Relaxed structures from a DFT study of a C dangling bond (backed by three C, a C on a Si site of the top layer) near the interface of SiO2 on the polar faces of 4H-SiC (model 4)

They can include metastable forms and reference structures, such as a clean host or a free molecule. Learned potentials proposed many of the starting structures, and made any amorphous part.

A periodic cell (C92H7O62Si118, charge -1), relaxed in r2SCAN:
279
Lattice="11.0972 0 0 -0.4268 11.089 0 -0.2095 -0.4619 25.8273" pbc="T T T"
C 8.884 4.117 0.641
C 10.212 9.212 0.551
C 1.645 0.39 0.706
C 9.737 1.12 0.715
C 6.712 1.914 0.683
C 0.761 3.326 0.707
C 7.176 9.96 0.684
C 4.181 10.662 0.736
C 3.768 2.572 0.823
C 5.921 4.713 0.806
C 2.946 5.531 0.773
C -0.044 6.276 0.756
C 8.046 7.029 0.785
C 5.071 7.733 0.821
C 2.183 8.557 0.76
Si 6.315 0.148 1.257
Si 0.351 1.605 1.344
Si 8.45 2.369 1.297
Si 10.594 4.566 1.341
Si 1.68 6.784 1.304
Si 9.77 7.517 1.307
Si 0.805 9.744 1.309
Si 8.92 10.456 1.258
Si 3.349 0.839 1.374
Si 2.479 3.814 1.354
Si 7.627 5.301 1.371
Si 4.644 6.003 1.361
Si 6.771 8.235 1.382
Si 5.445 3.054 1.514
Si 3.842 8.968 1.512
C 6.35 0.126 3.192
C 0.365 1.597 3.23
C 8.472 2.347 3.208
C 2.491 3.811 3.25
C 10.604 4.556 3.232
C 1.663 6.788 3.216
C 9.766 7.522 3.212
C 0.796 9.723 3.21
C 8.913 10.459 3.179
C 3.356 0.844 3.26
C 5.478 3.058 3.345
C 7.626 5.292 3.257
C 4.657 6.015 3.26
C 6.777 8.254 3.262
C 3.811 8.984 3.343
Si 9.752 1.103 3.841
Si -0.052 6.289 3.849
Si 10.185 9.236 3.849
Si 7.204 9.984 3.848
Si 1.644 0.36 3.867
Si 6.781 1.831 3.887
Si 3.76 2.571 3.91
Si 0.784 3.323 3.87
Si 8.904 4.06 3.874
Si 5.926 4.796 3.912
Si 2.933 5.54 3.866
Si 8.064 7.022 3.873
Si 5.086 7.74 3.914
Si 2.077 8.497 3.883
Si 4.23 10.725 3.896
C 9.753 1.102 5.736
C 2.931 5.541 5.748
C -0.057 6.282 5.738
C 10.184 9.24 5.738
C 7.202 9.983 5.742
C 1.646 0.363 5.751
C 6.781 1.835 5.771
C 3.776 2.576 5.777
C 0.787 3.319 5.751
C 8.906 4.055 5.757
C 5.927 4.798 5.781
C 8.058 7.018 5.756
C 5.075 7.752 5.781
C 2.072 8.501 5.76
C 4.224 10.723 5.772
Si 8.057 0.608 6.406
Si 5.07 1.351 6.418
Si 2.068 2.093 6.399
Si 10.181 2.823 6.398
Si 7.206 3.562 6.413
Si 4.211 4.305 6.395
Si 1.221 5.045 6.379
Si 9.335 5.781 6.388
Si 6.35 6.523 6.41
Si 3.359 7.266 6.394
Si 0.365 8.007 6.388
Si 8.478 8.748 6.386
Si 5.502 9.485 6.408
Si 2.509 10.228 6.396
Si 10.606 10.965 6.384
C -0.061 -0.118 8.271
C 8.055 0.609 8.297
C 5.071 1.349 8.305
C 2.074 2.103 8.278
C 10.181 2.821 8.295
C 7.206 3.562 8.306
C 4.215 4.299 8.268
C 1.222 5.044 8.261
C 9.329 5.78 8.276
C 6.338 6.524 8.287
C 3.358 7.266 8.274
C 0.364 8.009 8.278
C 8.474 8.747 8.277
C 5.5 9.486 8.3
C 2.511 10.231 8.282
Si 1.652 0.384 8.899
Si 9.754 1.096 8.944
Si 6.775 1.838 8.948
Si 3.785 2.582 8.916
Si 0.792 3.328 8.923
Si 8.914 4.057 8.938
Si 5.912 4.794 8.917
Si 2.938 5.527 8.887
Si -0.056 6.269 8.891
Si 8.042 7.015 8.897
Si 5.061 7.761 8.924
Si 2.083 8.502 8.899
Si 10.18 9.253 8.899
Si 7.207 9.98 8.942
Si 4.218 10.714 8.945
C 2.943 5.518 10.744
C 1.654 0.396 10.759
C 9.745 1.093 10.849
C 6.777 1.838 10.835
C 3.79 2.577 10.783
C 0.788 3.336 10.81
C 8.919 4.063 10.84
C 5.906 4.792 10.789
C -0.051 6.268 10.761
C 8.036 7.013 10.763
C 5.056 7.767 10.816
C 2.082 8.498 10.773
C 10.186 9.257 10.775
C 7.21 9.98 10.843
C 4.218 10.707 10.841
Si 9.762 7.512 11.334
Si 0.367 1.608 11.42
Si 2.518 3.793 11.437
Si 7.605 5.284 11.423
Si 4.625 6.027 11.4
Si 1.671 6.747 11.36
Si 6.774 8.253 11.436
Si 0.813 9.763 11.367
Si 6.349 0.121 11.486
Si 3.363 0.874 11.457
Si 8.476 2.344 11.497
Si 5.475 3.062 11.468
Si 10.629 4.578 11.501
Si 3.762 8.984 11.489
Si 8.914 10.448 11.521
C 1.706 6.693 13.2
C 9.755 7.511 13.151
C 0.853 9.807 13.208
C 0.358 1.615 13.282
C 7.569 5.273 13.305
C 4.606 6.025 13.275
C 6.78 8.246 13.329
C 6.344 0.126 13.391
C 3.409 1.058 13.387
C 8.46 2.359 13.419
C 5.288 3.005 13.396
C 2.659 3.649 13.355
C 10.657 4.605 13.504
C 3.74 8.982 13.461
C 8.921 10.418 13.549
C 3.782 2.573 13.729
Si 8.101 7.014 13.824
Si 1.688 0.429 13.889
Si 5.809 4.755 13.912
Si 2.938 5.444 13.884
Si 0.011 6.475 13.937
Si 5.086 7.707 13.936
Si 1.909 8.427 13.931
Si 10.356 9.109 13.946
Si 9.781 1.114 14.008
Si 6.715 1.873 14.021
Si 0.884 3.29 13.981
Si 8.867 4.111 14.025
Si 4.175 10.773 13.989
Si 7.135 9.944 14.068
C 0.386 8.012 15.158
O 8.43 6.983 15.441
O 1.474 0.44 15.537
O 5.661 4.91 15.544
O 2.822 5.482 15.521
O 10.04 1.214 15.647
O 0.857 3.032 15.63
O 5.359 7.512 15.56
O 4.247 10.652 15.633
O 6.941 1.902 15.654
O 8.607 4.351 15.656
O 6.772 9.863 15.704
Si 0.457 1.545 16.18
H 0.394 8.069 16.239
Si 8.449 5.747 16.492
Si 5.607 6.214 16.517
Si 5.45 10.204 16.62
Si 2.9 5.506 17.123
Si 6.718 1.839 17.242
O 7.044 6.032 17.312
O 9.776 5.747 17.41
O 4.309 6.269 17.499
O 6.238 0.349 17.596
O 5.535 2.87 17.603
O 1.445 6.112 17.552
O 0.553 1.468 17.775
O 4.875 9.181 17.771
O 3.181 4.118 17.913
O 8.016 2.015 18.223
Si -0.029 6.216 18.233
O -0.363 7.771 18.584
Si 4.46 3.439 18.651
Si 0.232 0.886 19.235
O 10.485 10.392 19.155
Si 4.575 9.621 19.311
O 3.923 -0.268 19.457
O 3.75 2.289 19.496
O 0.04 5.25 19.558
Si -0.026 8.961 19.622
O 5.372 4.325 19.689
O 10.114 1.789 19.835
Si 8.494 1.974 19.782
O 1.577 9.014 19.759
O 5.944 10.006 20.025
O 1.582 0.942 20.133
Si 3.201 0.971 20.191
O 2.252 6.473 20.24
O 4.024 8.371 20.196
O 7.91 3.382 20.388
Si 2.524 8.028 20.624
O 7.955 0.765 20.74
Si 1.083 5.46 20.756
Si 6.427 3.893 20.851
O 8.246 9.271 20.937
O 10.577 8.498 21.098
Si 7.063 10.349 21.09
O 1.808 4.158 21.401
O 5.799 2.599 21.59
O 8.577 6.749 21.725
O 3.646 1.075 21.761
Si 9.152 8.261 21.799
O 6.538 5.14 21.876
O 0.394 6.179 22.036
O 2.141 8.219 22.206
Si 4.569 2.159 22.517
O 6.56 10.078 22.612
Si 7.489 6.103 22.747
Si 2.442 4.374 22.898
O 3.781 3.508 22.954
Si 1.389 7.028 23.029
O 2.615 5.955 23.298
O 6.636 7.377 23.373
O 9.183 8.565 23.406
Si 6.249 8.946 23.735
O 5.203 1.54 23.883
O 8.24 5.172 23.886
O 4.641 9.032 23.945
O 7.652 2.547 24.044
O 2.969 -0.348 24.139
O 1.003 1.436 24.105
O 10.119 3.246 24.089
O 1.464 3.935 24.081
O -0.023 10.065 24.071
O 0.329 7.472 24.173
Si 10.372 8.684 24.515
Si 8.652 3.728 24.577
Si 1.474 0.005 24.679
Si 0.473 2.846 24.691
Si 6.271 2.274 24.859
Si 3.467 9.624 24.874
O 7.041 9.46 25.055
O 5.743 3.836 25.213
O 2.455 8.326 25.196
H 9.534 0.668 25.442
H 2.774 5.079 25.51
H -0.257 5.796 25.489
H 7.797 6.569 25.522
H 3.624 2.122 25.557
H 4.804 7.277 25.556

A periodic cell (C92H7O62Si118, net moment 1 μB), relaxed in r2SCAN:
279
Lattice="11.0972 0 0 -0.4268 11.089 0 -0.2095 -0.4619 25.8273" pbc="T T T"
C 8.884 4.119 0.643
C 10.213 9.212 0.553
C 1.645 0.392 0.709
C 9.738 1.121 0.718
C 6.713 1.915 0.688
C 0.762 3.327 0.71
C 7.176 9.962 0.683
C 4.181 10.664 0.741
C 3.769 2.573 0.828
C 5.921 4.714 0.81
C 2.947 5.532 0.777
C -0.043 6.277 0.76
C 8.046 7.03 0.789
C 5.071 7.735 0.825
C 2.183 8.559 0.764
Si 6.316 0.15 1.255
Si 0.351 1.606 1.343
Si 8.451 2.37 1.297
Si 10.594 4.567 1.34
Si 1.68 6.786 1.304
Si 9.77 7.519 1.308
Si 0.804 9.745 1.309
Si 8.92 10.457 1.257
Si 3.349 0.84 1.375
Si 2.479 3.816 1.354
Si 7.628 5.303 1.371
Si 4.645 6.005 1.361
Si 6.771 8.237 1.381
Si 5.446 3.055 1.516
Si 3.842 8.969 1.513
C 6.351 0.127 3.196
C 0.365 1.598 3.233
C 8.473 2.349 3.211
C 10.604 4.557 3.235
C 1.664 6.789 3.219
C 9.766 7.524 3.217
C 0.797 9.724 3.214
C 8.914 10.461 3.182
C 3.356 0.845 3.265
C 5.479 3.059 3.349
C 2.492 3.812 3.254
C 7.627 5.293 3.262
C 4.657 6.017 3.264
C 6.778 8.256 3.265
C 3.811 8.985 3.347
Si 9.752 1.103 3.84
Si -0.051 6.291 3.847
Si 10.186 9.238 3.849
Si 7.205 9.985 3.847
Si 1.644 0.361 3.865
Si 6.782 1.832 3.885
Si 3.761 2.573 3.909
Si 0.784 3.324 3.868
Si 8.905 4.061 3.873
Si 5.927 4.798 3.91
Si 2.933 5.541 3.864
Si 8.064 7.024 3.872
Si 5.087 7.742 3.913
Si 2.077 8.498 3.882
Si 4.231 10.726 3.894
C 9.753 1.103 5.741
C -0.056 6.284 5.742
C 10.185 9.242 5.743
C 7.203 9.984 5.747
C 1.647 0.364 5.755
C 6.782 1.837 5.774
C 3.777 2.577 5.783
C 0.787 3.321 5.754
C 8.907 4.056 5.761
C 5.928 4.799 5.785
C 2.932 5.543 5.752
C 8.058 7.02 5.762
C 5.077 7.754 5.787
C 2.073 8.502 5.764
C 4.225 10.723 5.776
Si 8.057 0.609 6.404
Si 5.072 1.351 6.412
Si 2.067 2.094 6.394
Si 10.183 2.824 6.396
Si 7.207 3.563 6.41
Si 4.212 4.308 6.39
Si 1.221 5.047 6.375
Si 9.336 5.783 6.386
Si 6.351 6.524 6.409
Si 3.359 7.266 6.392
Si 0.365 8.009 6.386
Si 8.479 8.75 6.384
Si 5.502 9.487 6.405
Si 2.509 10.229 6.392
Si 10.608 10.966 6.382
C -0.06 -0.116 8.278
C 8.055 0.61 8.303
C 5.074 1.347 8.307
C 2.072 2.103 8.28
C 10.184 2.822 8.302
C 7.208 3.564 8.308
C 4.217 4.303 8.27
C 1.223 5.046 8.262
C 9.33 5.781 8.28
C 6.338 6.524 8.294
C 3.359 7.266 8.28
C 0.364 8.01 8.282
C 8.475 8.749 8.281
C 5.5 9.488 8.307
C 2.511 10.23 8.284
Si 1.654 0.381 8.894
Si 9.754 1.097 8.941
Si 6.78 1.842 8.942
Si 3.787 2.583 8.896
Si 0.792 3.334 8.916
Si 8.917 4.061 8.937
Si 5.917 4.794 8.912
Si 2.935 5.529 8.882
Si -0.056 6.271 8.889
Si 8.044 7.016 8.896
Si 5.061 7.763 8.922
Si 2.082 8.501 8.897
Si 10.18 9.252 8.899
Si 7.209 9.98 8.94
Si 4.215 10.711 8.939
C 2.939 5.517 10.749
C 1.659 0.394 10.765
C 6.78 1.843 10.841
C 3.791 2.577 10.768
C 0.79 3.341 10.815
C 8.922 4.065 10.844
C 5.91 4.789 10.796
C -0.051 6.271 10.764
C 8.037 7.015 10.767
C 5.057 7.766 10.818
C 2.082 8.497 10.776
C 10.185 9.258 10.78
C 7.209 9.982 10.845
C 4.214 10.706 10.848
C 9.747 1.094 10.85
Si 9.762 7.514 11.337
Si 3.364 0.878 11.43
Si 0.366 1.609 11.419
Si 5.473 3.062 11.44
Si 2.521 3.793 11.411
Si 7.612 5.288 11.423
Si 4.626 6.029 11.401
Si 1.667 6.751 11.361
Si 6.776 8.253 11.438
Si 0.811 9.757 11.367
Si 6.353 0.121 11.487
Si 8.484 2.347 11.497
Si 10.627 4.584 11.5
Si 3.761 8.978 11.488
Si 8.915 10.448 11.523
C 1.705 6.693 13.203
C 9.756 7.51 13.156
C 0.856 9.807 13.21
C 0.351 1.614 13.278
C 2.656 3.652 13.335
C 7.57 5.272 13.306
C 4.606 6.033 13.273
C 6.783 8.245 13.33
C 6.35 0.123 13.389
C 3.408 1.056 13.372
C 8.459 2.36 13.42
C 5.29 3.007 13.381
C 10.659 4.605 13.509
C 3.74 8.984 13.465
C 3.782 2.576 13.619
C 8.922 10.417 13.554
Si 8.102 7.014 13.831
Si 1.67 0.429 13.883
Si 5.81 4.774 13.908
Si 2.943 5.458 13.886
Si 0.01 6.478 13.946
Si 5.091 7.712 13.941
Si 1.909 8.427 13.939
Si 9.778 1.111 14.014
Si 6.725 1.859 14.022
Si 0.87 3.281 13.979
Si 8.867 4.111 14.032
Si 10.356 9.107 13.951
Si 4.192 10.766 13.988
Si 7.139 9.939 14.075
C 0.389 8.014 15.162
O 8.429 6.977 15.445
O 1.485 0.443 15.529
O 5.652 4.9 15.536
O 2.81 5.446 15.516
O 10.049 1.218 15.647
O 6.926 1.916 15.649
O 0.879 3.023 15.623
O 5.362 7.503 15.558
O 4.245 10.671 15.629
O 8.603 4.347 15.656
O 6.76 9.861 15.702
Si 0.465 1.542 16.189
H 0.392 8.071 16.243
Si 8.448 5.742 16.501
Si 5.601 6.205 16.52
Si 5.443 10.209 16.627
Si 2.886 5.496 17.126
Si 6.713 1.848 17.247
O 7.036 6.02 17.308
O 9.773 5.739 17.413
O 1.432 6.103 17.538
O 4.295 6.264 17.485
O 6.243 0.355 17.591
O 5.513 2.866 17.587
O 0.565 1.463 17.777
O 4.86 9.185 17.765
O 3.176 4.109 17.91
O 8.01 2.033 18.217
Si -0.033 6.211 18.243
O -0.364 7.767 18.579
Si 4.454 3.433 18.659
O 10.486 10.387 19.148
Si 0.232 0.879 19.241
Si 4.573 9.613 19.317
O 3.928 -0.27 19.465
O 3.743 2.282 19.496
O 0.039 5.242 19.56
Si -0.026 8.956 19.622
O 5.376 4.318 19.683
O 10.11 1.785 19.823
Si 8.49 1.976 19.781
O 1.577 9.009 19.753
O 5.953 9.987 20.011
O 1.58 0.935 20.138
Si 3.2 0.964 20.201
O 2.245 6.468 20.233
O 4.022 8.36 20.191
O 7.91 3.383 20.39
Si 2.521 8.022 20.623
O 7.943 0.763 20.725
Si 1.081 5.454 20.763
Si 6.427 3.891 20.856
O 8.256 9.279 20.938
O 10.578 8.49 21.095
Si 7.063 10.345 21.085
O 1.811 4.154 21.405
O 5.796 2.597 21.589
O 8.572 6.75 21.723
O 3.645 1.073 21.768
Si 9.153 8.26 21.8
O 6.535 5.141 21.875
O 0.393 6.176 22.04
O 2.139 8.215 22.203
Si 4.569 2.157 22.523
O 6.554 10.076 22.605
Si 7.486 6.105 22.747
Si 2.445 4.373 22.902
O 3.784 3.506 22.96
Si 1.39 7.026 23.032
O 2.618 5.955 23.299
O 6.635 7.378 23.375
O 9.185 8.562 23.407
Si 6.248 8.947 23.733
O 5.206 1.537 23.887
O 8.237 5.174 23.887
O 4.641 9.033 23.949
O 7.654 2.547 24.047
O 2.969 -0.346 24.143
O 1.002 1.437 24.109
O 10.12 3.251 24.092
O 1.467 3.937 24.088
O -0.023 10.065 24.075
O 0.333 7.471 24.177
Si 10.374 8.682 24.515
Si 8.652 3.731 24.576
Si 1.473 0.006 24.68
Si 0.473 2.849 24.692
Si 6.273 2.274 24.861
Si 3.468 9.626 24.876
O 7.041 9.464 25.054
O 5.743 3.835 25.218
O 2.456 8.328 25.201
H 9.535 0.67 25.445
H 2.774 5.08 25.514
H -0.256 5.798 25.492
H 7.798 6.569 25.525
H 3.626 2.123 25.562
H 4.803 7.279 25.559

A periodic cell (C92H7O62Si118, charge +1), relaxed in r2SCAN:
279
Lattice="11.0972 0 0 -0.4268 11.089 0 -0.2095 -0.4619 25.8273" pbc="T T T"
C 8.886 4.121 0.645
C 10.214 9.213 0.555
C 1.645 0.393 0.711
C 9.739 1.123 0.719
C 6.714 1.918 0.69
C 0.762 3.329 0.713
C 7.177 9.964 0.68
C 4.181 10.666 0.743
C 3.769 2.575 0.83
C 5.923 4.716 0.811
C 2.948 5.535 0.779
C -0.043 6.279 0.763
C 8.047 7.032 0.791
C 5.072 7.737 0.826
C 2.183 8.561 0.765
Si 6.317 0.152 1.252
Si 0.352 1.608 1.342
Si 8.453 2.373 1.295
Si 10.594 4.569 1.339
Si 1.681 6.789 1.302
Si 9.771 7.521 1.307
Si 0.804 9.747 1.308
Si 8.921 10.459 1.253
Si 3.349 0.842 1.372
Si 2.479 3.818 1.352
Si 7.63 5.305 1.37
Si 4.646 6.007 1.36
Si 6.772 8.239 1.378
Si 5.447 3.057 1.514
Si 3.843 8.972 1.512
C 6.352 0.129 3.197
C 0.366 1.6 3.236
C 8.474 2.351 3.214
C 10.605 4.559 3.238
C 1.664 6.792 3.221
C 9.767 7.525 3.22
C 0.797 9.726 3.216
C 8.914 10.463 3.184
C 3.356 0.847 3.267
C 2.492 3.814 3.256
C 7.628 5.295 3.265
C 4.658 6.019 3.266
C 6.778 8.258 3.267
C 3.812 8.986 3.349
C 5.479 3.061 3.351
Si 9.753 1.105 3.837
Si -0.051 6.293 3.844
Si 10.186 9.24 3.846
Si 7.205 9.987 3.844
Si 1.644 0.363 3.861
Si 6.783 1.834 3.88
Si 3.761 2.575 3.905
Si 0.785 3.326 3.864
Si 8.907 4.063 3.87
Si 5.928 4.8 3.906
Si 2.934 5.544 3.86
Si 8.064 7.026 3.87
Si 5.088 7.744 3.911
Si 2.078 8.499 3.879
Si 4.231 10.727 3.889
C 9.754 1.105 5.746
C -0.056 6.285 5.745
C 10.185 9.244 5.747
C 1.647 0.365 5.757
C 6.784 1.839 5.776
C 3.777 2.579 5.786
C 0.787 3.323 5.756
C 8.908 4.058 5.765
C 5.929 4.801 5.787
C 2.932 5.545 5.754
C 8.058 7.021 5.766
C 5.077 7.756 5.791
C 2.074 8.503 5.768
C 7.203 9.986 5.752
C 4.225 10.724 5.777
Si 8.058 0.611 6.4
Si 5.075 1.352 6.403
Si 2.065 2.095 6.386
Si 10.184 2.826 6.393
Si 7.208 3.565 6.405
Si 4.213 4.312 6.382
Si 1.221 5.05 6.371
Si 9.336 5.785 6.384
Si 6.352 6.525 6.407
Si 3.36 7.268 6.389
Si 0.365 8.01 6.384
Si 8.479 8.751 6.383
Si 5.503 9.489 6.402
Si 2.51 10.23 6.387
Si 10.608 10.967 6.38
C -0.059 -0.115 8.285
C 8.055 0.613 8.309
C 5.076 1.348 8.306
C 2.07 2.104 8.28
C 10.185 2.824 8.308
C 7.209 3.566 8.312
C 4.218 4.308 8.27
C 1.223 5.048 8.266
C 9.331 5.783 8.284
C 6.339 6.526 8.3
C 3.359 7.267 8.285
C 0.365 8.011 8.286
C 8.475 8.75 8.285
C 5.5 9.49 8.313
C 2.511 10.232 8.288
Si 1.654 0.381 8.887
Si 9.754 1.098 8.939
Si 6.781 1.845 8.934
Si 3.787 2.585 8.866
Si 0.793 3.337 8.909
Si 8.919 4.064 8.935
Si 5.918 4.795 8.904
Si 2.934 5.532 8.875
Si -0.057 6.274 8.888
Si 8.046 7.018 8.896
Si 5.062 7.766 8.921
Si 2.081 8.501 8.896
Si 10.181 9.252 8.899
Si 7.21 9.981 8.938
Si 4.214 10.713 8.931
C 3.79 2.58 10.746
C 1.659 0.395 10.775
C 0.794 3.343 10.827
C 8.925 4.066 10.849
C 5.91 4.79 10.805
C 2.94 5.518 10.758
C -0.05 6.272 10.769
C 8.038 7.015 10.771
C 5.058 7.771 10.822
C 2.083 8.497 10.781
C 10.186 9.258 10.786
C 7.21 9.983 10.847
C 9.745 1.095 10.853
C 6.778 1.846 10.852
C 4.212 10.71 10.86
Si 9.762 7.514 11.342
Si 3.363 0.884 11.389
Si 0.358 1.608 11.418
Si 5.47 3.064 11.398
Si 2.524 3.794 11.372
Si 7.618 5.29 11.425
Si 4.628 6.039 11.4
Si 1.663 6.754 11.365
Si 6.779 8.254 11.44
Si 0.81 9.752 11.37
Si 6.358 0.117 11.488
Si 8.487 2.35 11.5
Si 10.626 4.59 11.505
Si 3.759 8.976 11.492
Si 8.915 10.447 11.525
C 1.709 6.689 13.21
C 9.759 7.506 13.163
C 0.863 9.809 13.215
C 0.339 1.611 13.275
C 2.687 3.623 13.349
C 7.568 5.266 13.309
C 4.608 6.045 13.271
C 6.787 8.244 13.334
C 6.359 0.115 13.387
C 3.418 1.098 13.396
C 8.454 2.358 13.425
C 5.248 2.996 13.4
C 3.784 2.575 13.517
C 10.665 4.603 13.516
C 3.74 8.991 13.47
C 8.925 10.414 13.562
Si 8.104 7.012 13.841
Si 1.647 0.432 13.881
Si 5.807 4.796 13.907
Si 2.957 5.473 13.889
Si 5.098 7.721 13.949
Si 9.771 1.105 14.024
Si 6.732 1.836 14.027
Si 0.854 3.264 13.981
Si 8.865 4.108 14.043
Si 0.012 6.478 13.959
Si 1.912 8.428 13.951
Si 10.357 9.105 13.96
Si 4.216 10.762 13.992
Si 7.146 9.93 14.084
C 0.393 8.016 15.169
O 1.495 0.446 15.523
O 5.643 4.892 15.529
O 2.8 5.405 15.508
O 8.428 6.968 15.451
O 6.906 1.928 15.645
O 0.892 3.015 15.619
O 5.366 7.494 15.559
O 4.245 10.691 15.627
O 10.057 1.219 15.651
O 8.596 4.34 15.661
O 6.749 9.86 15.703
Si 0.471 1.537 16.203
H 0.394 8.072 16.251
Si 8.444 5.735 16.514
Si 5.593 6.196 16.525
Si 5.438 10.215 16.639
Si 2.871 5.479 17.128
Si 6.707 1.859 17.254
O 7.025 6.006 17.309
O 9.769 5.729 17.418
O 1.417 6.089 17.52
O 4.277 6.258 17.469
O 6.246 0.362 17.59
O 5.498 2.87 17.576
O 0.579 1.456 17.782
O 4.846 9.189 17.761
O 3.168 4.098 17.91
O 8.01 2.048 18.207
Si -0.038 6.203 18.252
O -0.364 7.761 18.572
Si 4.447 3.426 18.668
O 10.488 10.38 19.14
Si 0.233 0.87 19.25
Si 4.571 9.602 19.326
O 3.933 -0.277 19.479
O 3.739 2.269 19.492
O 0.038 5.23 19.561
Si -0.025 8.95 19.62
O 5.374 4.313 19.68
O 1.579 9.001 19.744
O 10.107 1.78 19.814
Si 8.487 1.979 19.778
O 5.964 9.962 19.998
O 1.579 0.925 20.146
Si 3.199 0.957 20.213
O 2.235 6.461 20.224
O 4.019 8.343 20.187
O 7.91 3.386 20.383
Si 2.516 8.013 20.62
O 7.928 0.763 20.706
Si 1.078 5.445 20.768
Si 6.427 3.891 20.858
O 8.269 9.291 20.94
O 10.58 8.479 21.09
Si 7.063 10.342 21.079
O 1.812 4.148 21.409
O 5.8 2.59 21.583
O 8.564 6.754 21.717
O 3.644 1.077 21.776
Si 9.154 8.259 21.8
O 6.533 5.14 21.875
O 0.389 6.169 22.042
O 2.135 8.21 22.198
Si 4.576 2.16 22.524
O 6.548 10.076 22.598
Si 7.482 6.109 22.746
Si 2.453 4.371 22.904
O 3.8 3.516 22.952
Si 1.387 7.021 23.031
O 2.616 5.954 23.299
O 6.631 7.381 23.374
O 9.187 8.558 23.407
Si 6.246 8.95 23.731
O 5.211 1.541 23.889
O 8.233 5.18 23.888
O 4.64 9.037 23.95
O 7.659 2.551 24.048
O 2.969 -0.339 24.146
O 0.986 1.433 24.11
O 10.127 3.271 24.092
O 1.488 3.924 24.095
O -0.019 10.059 24.075
O 0.334 7.467 24.18
Si 10.376 8.679 24.514
Si 8.654 3.738 24.574
Si 1.471 0.007 24.679
Si 0.475 2.851 24.691
Si 6.277 2.278 24.861
Si 3.467 9.63 24.875
O 7.041 9.468 25.052
O 5.745 3.838 25.221
O 2.456 8.332 25.204
H 9.536 0.672 25.446
H 2.775 5.082 25.516
H -0.256 5.801 25.495
H 7.799 6.569 25.527
H 3.626 2.125 25.564
H 4.803 7.282 25.561
